Relaxed structures: Fd-3m Ge(100) on R-3m NaInS2(10-14)

2 cells of Ge(100) on 1 of NaInS2(10-14), with [011] along [1-210]; the film is strained by −1.2% and −4.8% in the plane and +2.8% along its normal. The learned potential PET-MAD placed the film on the substrate, for up to three pairs of terminations. DFT then relaxed up to 6 Å on each side of the interface, with the rest of the substrate held and the rest of the film rigid, and the same atoms of each slab alone.

The interface (Ge32H4In7Na7S14), relaxed in r2SCAN+rVV10:
64
Lattice="3.8076 0 0 0 7.9018 0 0 0 56" pbc="T T F"
S 1.908 6.941 7.287
Na 0.003 4.764 7.447
S 1.902 2.556 7.586
In 0.003 0.693 7.723
In 1.904 2.686 10.235
Na 1.904 6.601 10.196
S 0 0.837 10.258
S 0 4.488 10.327
S 1.904 2.686 12.894
Na 0 0.563 12.993
In 0 4.514 12.993
S 1.904 6.342 13.092
S 0 4.521 15.634
Na 1.904 2.398 15.733
In 1.904 6.348 15.733
S 0 0.275 15.832
S 1.904 6.355 18.374
In 0 0.281 18.473
Na 0 4.232 18.473
S 1.904 2.109 18.572
S 3.802 0.263 21.096
In 1.904 2.096 21.2
Na 1.899 6.031 21.218
S 0.001 3.902 21.344
S 1.797 1.97 23.844
Na 3.707 7.87 23.908
In 0.069 3.869 24.014
S 2.003 5.68 24.073
Ge 1.231 6.615 26.238
Ge 2.847 2.795 26.326
Ge 2.379 0.614 27.494
Ge 1.932 4.67 27.627
Ge 0.434 0.672 29.038
Ge 0.068 4.59 29.129
Ge 0.217 2.604 30.518
Ge 0.228 6.604 30.504
Ge 2.126 2.616 31.991
Ge 2.126 6.567 31.991
Ge 2.126 0.64 33.418
Ge 2.126 4.591 33.418
Ge 0.222 0.64 34.899
Ge 0.222 4.591 34.899
Ge 0.222 2.616 36.326
Ge 0.222 6.567 36.326
Ge 2.126 2.616 37.807
Ge 2.126 6.567 37.807
Ge 2.126 0.64 39.235
Ge 2.126 4.591 39.235
Ge 0.222 0.64 40.715
Ge 0.222 4.591 40.715
Ge 0.222 2.616 42.143
Ge 0.222 6.567 42.143
Ge 2.127 2.618 43.623
Ge 2.127 6.569 43.623
Ge 2.129 0.643 45.05
Ge 2.129 4.594 45.05
Ge 0.225 0.646 46.524
Ge 0.225 4.597 46.524
Ge 0.231 2.622 47.915
Ge 0.231 6.573 47.915
H 1.397 2.633 48.879
H 2.876 2.615 48.882
H 1.397 6.584 48.879
H 2.876 6.566 48.882

The strained slab of Fd-3m Ge(100) alone (Ge32H4), relaxed in r2SCAN+rVV10:
36
Lattice="3.8076 0 0 0 7.9018 0 0 0 35.84" pbc="T T F"
Ge 1.377 2.5 6.726
Ge 1.372 6.451 6.726
Ge 2.153 0.525 7.99
Ge 2.153 4.475 7.99
Ge 0.237 0.525 9.52
Ge 0.237 4.475 9.52
Ge 0.229 2.5 10.959
Ge 0.229 6.451 10.959
Ge 2.135 2.5 12.448
Ge 2.135 6.451 12.448
Ge 2.135 0.525 13.875
Ge 2.135 4.476 13.875
Ge 0.231 0.525 15.356
Ge 0.231 4.476 15.356
Ge 0.231 2.5 16.784
Ge 0.231 6.451 16.784
Ge 2.135 2.5 18.264
Ge 2.135 6.451 18.264
Ge 2.135 0.525 19.692
Ge 2.135 4.476 19.692
Ge 0.231 0.525 21.173
Ge 0.231 4.476 21.173
Ge 0.231 2.5 22.6
Ge 0.231 6.451 22.6
Ge 2.135 2.503 24.08
Ge 2.135 6.454 24.08
Ge 2.138 0.528 25.507
Ge 2.138 4.479 25.507
Ge 0.234 0.531 26.981
Ge 0.234 4.482 26.981
Ge 0.24 2.506 28.372
Ge 0.24 6.457 28.372
H 1.406 2.518 29.336
H 2.884 2.499 29.339
H 1.406 6.469 29.336
H 2.884 6.45 29.339
